Relaxed structures: P4/mmm TiAl(001) on F-43m GaSb(100)

5 cells of TiAl(001) on 2 of GaSb(100), with [2-10] along [001]; the film is strained by −2.6% and −2.6% in the plane and +2.9% along its normal. The learned potential PET-MAD placed the film on the substrate, for up to three pairs of terminations. DFT then relaxed up to 6 Å on each side of the interface, with the rest of the substrate held and the rest of the film rigid, and the same atoms of each slab alone.

The slab of F-43m GaSb(100) alone (16 Ga and 16 Sb atoms), relaxed in r2SCAN+rVV10:
32
Lattice="4.3202 4.3202 0 -4.3202 4.3202 0 0 0 35.84" pbc="T T F"
Ga -4.312 4.32 7.006
Sb -1.821 4.32 7.122
Sb 1.836 4.323 7.126
Ga -2.161 2.16 8.732
Ga 2.159 2.159 8.729
Sb 0 2.151 10.303
Sb -0.001 6.491 10.303
Ga 0 0 11.822
Ga 0 4.32 11.822
Sb -2.16 4.32 13.349
Sb 2.16 4.32 13.349
Ga -2.16 2.16 14.877
Ga 2.16 2.16 14.877
Sb 0 2.16 16.404
Sb 0 6.48 16.404
Ga 0 0 17.931
Ga 0 4.32 17.931
Sb -2.16 4.32 19.459
Sb 2.16 4.32 19.459
Ga -2.16 2.16 20.986
Ga 2.16 2.16 20.986
Sb 0 2.16 22.514
Sb 0 6.48 22.514
Ga 0 0 24.041
Ga 0 4.32 24.041
Sb -2.155 4.32 25.562
Sb 2.155 4.32 25.561
Ga 2.159 2.16 27.114
Ga 2.159 6.48 27.114
Sb -0.001 1.823 28.748
Sb -0.002 6.82 28.748
Ga -0.002 4.322 28.846

The strained slab of P4/mmm TiAl(001) alone (15 Al and 15 Ti atoms), relaxed in r2SCAN+rVV10:
30
Lattice="4.3202 4.3202 0 -4.3202 4.3202 0 0 0 24" pbc="T T F"
Ti 1.361 2.323 6.848
Ti -1.231 3.188 6.849
Ti -3.823 4.052 6.848
Ti 2.225 4.916 6.848
Ti -0.367 5.78 6.848
Al -0.367 1.46 8.854
Al 3.089 3.188 8.854
Al 0.497 4.052 8.854
Al -2.095 4.916 8.854
Al 1.361 6.644 8.854
Ti 1.361 2.324 10.961
Ti -1.231 3.188 10.961
Ti -3.823 4.052 10.961
Ti 2.225 4.916 10.961
Ti -0.367 5.78 10.961
Al -0.367 1.46 13.02
Al 3.089 3.188 13.02
Al 0.497 4.052 13.02
Al -2.095 4.916 13.02
Al 1.361 6.644 13.02
Ti 1.362 2.324 15.111
Ti -1.231 3.189 15.111
Ti -3.823 4.053 15.111
Ti 2.226 4.917 15.111
Ti -0.366 5.781 15.111
Al -0.37 1.462 17.102
Al 3.086 3.19 17.102
Al 0.494 4.054 17.102
Al -2.098 4.918 17.102
Al 1.358 6.646 17.102

The interface (15 Al, 16 Ga, 16 Sb and 15 Ti atoms), relaxed in r2SCAN+rVV10:
62
Lattice="4.3202 4.3202 0 -4.3202 4.3202 0 0 0 50.4" pbc="T T F"
Sb 2.071 4.321 7.311
Ga 2.164 2.728 9.296
Ga 2.168 5.904 9.299
Sb 0.003 2.159 10.719
Sb 0.004 6.491 10.716
Ga -4.298 4.324 12.271
Ga -0.023 4.326 12.26
Sb -2.16 4.32 13.8
Sb 2.16 4.32 13.8
Ga -2.16 2.16 15.327
Ga 2.16 2.16 15.327
Sb 0 2.16 16.854
Sb 0 6.48 16.854
Ga 0 0 18.382
Ga 0 4.32 18.382
Sb -2.16 4.32 19.909
Sb 2.16 4.32 19.909
Ga -2.16 2.16 21.437
Ga 2.16 2.16 21.437
Sb 0 2.16 22.964
Sb 0 6.48 22.964
Ga 0 0 24.492
Ga 0 4.32 24.492
Sb -2.16 4.32 26.019
Sb 2.16 4.32 26.019
Ga -2.072 6.437 27.547
Ga 2.066 6.524 27.547
Sb -0.002 2.163 28.909
Sb -0.004 6.483 29.261
Ga 0.759 4.074 30.638
Ga 3.558 4.573 30.637
Sb -2.163 4.326 30.773
Ti 1.277 1.736 32.793
Ti -1.281 2.607 32.798
Ti 2.158 4.332 32.877
Ti -0.456 5.199 32.872
Ti 0.453 7.786 32.877
Al -0.426 0.888 34.876
Al 0.423 3.456 34.875
Al -2.162 4.333 34.873
Al 1.302 6.062 34.871
Al -1.307 6.922 34.871
Ti 2.158 4.332 36.947
Ti -0.439 5.2 36.945
Ti 0.435 7.785 36.944
Ti 1.29 1.742 36.966
Ti -1.294 2.602 36.964
Al -0.434 0.876 39.025
Al 0.43 3.468 39.025
Al -2.162 4.332 39.025
Al 1.294 6.06 39.025
Al -1.298 6.924 39.025
Ti 1.294 1.741 41.116
Ti -1.298 2.605 41.116
Ti 2.158 4.333 41.116
Ti -0.434 5.197 41.116
Ti 0.43 7.789 41.116
Al -0.438 0.878 43.108
Al 0.427 3.47 43.108
Al -2.166 4.334 43.108
Al 1.291 6.062 43.108
Al -1.301 6.926 43.108

The slab of F-43m GaSb(100) alone (16 Ga and 16 Sb atoms), relaxed in r2SCAN+rVV10:
32
Lattice="4.3202 4.3202 0 -4.3202 4.3202 0 0 0 38.4" pbc="T T F"
Sb 2.071 4.321 6.601
Ga 2.164 2.728 8.586
Ga 2.168 5.904 8.589
Sb 0.003 2.159 10.01
Sb 0.004 6.491 10.006
Ga -4.298 4.324 11.561
Ga -0.023 4.326 11.55
Sb -2.16 4.32 13.09
Sb 2.16 4.32 13.09
Ga -2.16 2.16 14.618
Ga 2.16 2.16 14.618
Sb 0 2.16 16.145
Sb 0 6.48 16.145
Ga 0 0 17.673
Ga 0 4.32 17.673
Sb -2.16 4.32 19.2
Sb 2.16 4.32 19.2
Ga -2.16 2.16 20.727
Ga 2.16 2.16 20.727
Sb 0 2.16 22.255
Sb 0 6.48 22.255
Ga 0 0 23.782
Ga 0 4.32 23.782
Sb -2.16 4.32 25.31
Sb 2.16 4.32 25.31
Ga 2.157 2.168 26.788
Ga 2.158 6.461 26.89
Sb 0.07 2.231 28.389
Sb -0.076 6.549 28.388
Ga -3.796 4.393 29.829
Ga -0.532 4.394 29.833
Sb -2.166 3.491 31.548

The interface (15 Al, 16 Ga, 16 Sb and 15 Ti atoms), relaxed in r2SCAN+rVV10:
62
Lattice="4.3202 4.3202 0 -4.3202 4.3202 0 0 0 48" pbc="T T F"
Ga -4.312 4.32 6.81
Sb -1.821 4.32 6.925
Sb 1.836 4.323 6.93
Ga -2.161 2.16 8.535
Ga 2.159 2.159 8.532
Sb 0 2.151 10.107
Sb -0.001 6.491 10.106
Ga 0 0 11.625
Ga 0 4.32 11.625
Sb -2.16 4.32 13.153
Sb 2.16 4.32 13.153
Ga -2.16 2.16 14.68
Ga 2.16 2.16 14.68
Sb 0 2.16 16.208
Sb 0 6.48 16.208
Ga 0 0 17.735
Ga 0 4.32 17.735
Sb -2.16 4.32 19.262
Sb 2.16 4.32 19.262
Ga -2.16 2.16 20.79
Ga 2.16 2.16 20.79
Sb 0 2.16 22.317
Sb 0 6.48 22.317
Ga 0 0 23.845
Ga 0 4.32 23.845
Sb -2.152 4.321 25.345
Sb 2.152 4.281 25.389
Ga -2.152 2.157 26.872
Ga -2.127 6.442 26.961
Sb -0.012 2.282 28.502
Sb 0.126 7.167 28.488
Ga -1.099 4.793 28.913
Al -0.559 1.143 30.987
Al 0.311 3.698 31.041
Al 1.153 6.32 30.991
Al -1.414 7.155 31.02
Al -2.314 4.59 31.063
Ti 2.043 4.595 32.931
Ti 1.178 2.005 33.007
Ti -1.429 2.853 33
Ti -0.533 5.448 33.004
Ti 0.291 8.043 32.972
Al -0.56 1.132 35.108
Al 0.313 3.725 35.11
Al -2.285 4.587 35.111
Al 1.174 6.314 35.111
Al -1.419 7.186 35.109
Ti 1.173 1.996 37.191
Ti -1.419 2.86 37.191
Ti 2.037 4.588 37.191
Ti -0.555 5.452 37.191
Ti 0.309 8.045 37.191
Al -0.556 1.134 39.254
Al 0.308 3.726 39.254
Al -2.284 4.59 39.254
Al 1.172 6.318 39.254
Al -1.42 7.183 39.254
Ti 1.169 1.994 41.239
Ti -1.423 2.858 41.239
Ti 2.033 4.587 41.239
Ti -0.559 5.451 41.239
Ti 0.305 8.043 41.239

The strained slab of P4/mmm TiAl(001) alone (15 Al and 15 Ti atoms), relaxed in r2SCAN+rVV10:
30
Lattice="4.3202 4.3202 0 -4.3202 4.3202 0 0 0 24" pbc="T T F"
Al -0.566 1.147 6.904
Al 0.298 3.739 6.904
Al -2.295 4.603 6.904
Al 1.162 6.332 6.904
Al -1.43 7.195 6.904
Ti 1.162 2.011 8.87
Ti -1.43 2.875 8.87
Ti 2.026 4.603 8.87
Ti -0.566 5.467 8.87
Ti 0.298 8.059 8.87
Al -0.566 1.147 10.99
Al 0.298 3.739 10.99
Al -2.294 4.603 10.99
Al 1.163 6.331 10.99
Al -1.43 7.195 10.99
Ti 1.163 2.01 13.054
Ti -1.429 2.875 13.054
Ti 2.027 4.603 13.054
Ti -0.565 5.467 13.054
Ti 0.299 8.059 13.054
Al -0.566 1.148 15.117
Al 0.298 3.741 15.117
Al -2.294 4.605 15.117
Al 1.162 6.333 15.117
Al -1.43 7.197 15.117
Ti 1.159 2.009 17.102
Ti -1.433 2.873 17.102
Ti 2.023 4.601 17.102
Ti -0.569 5.465 17.102
Ti 0.295 8.057 17.102
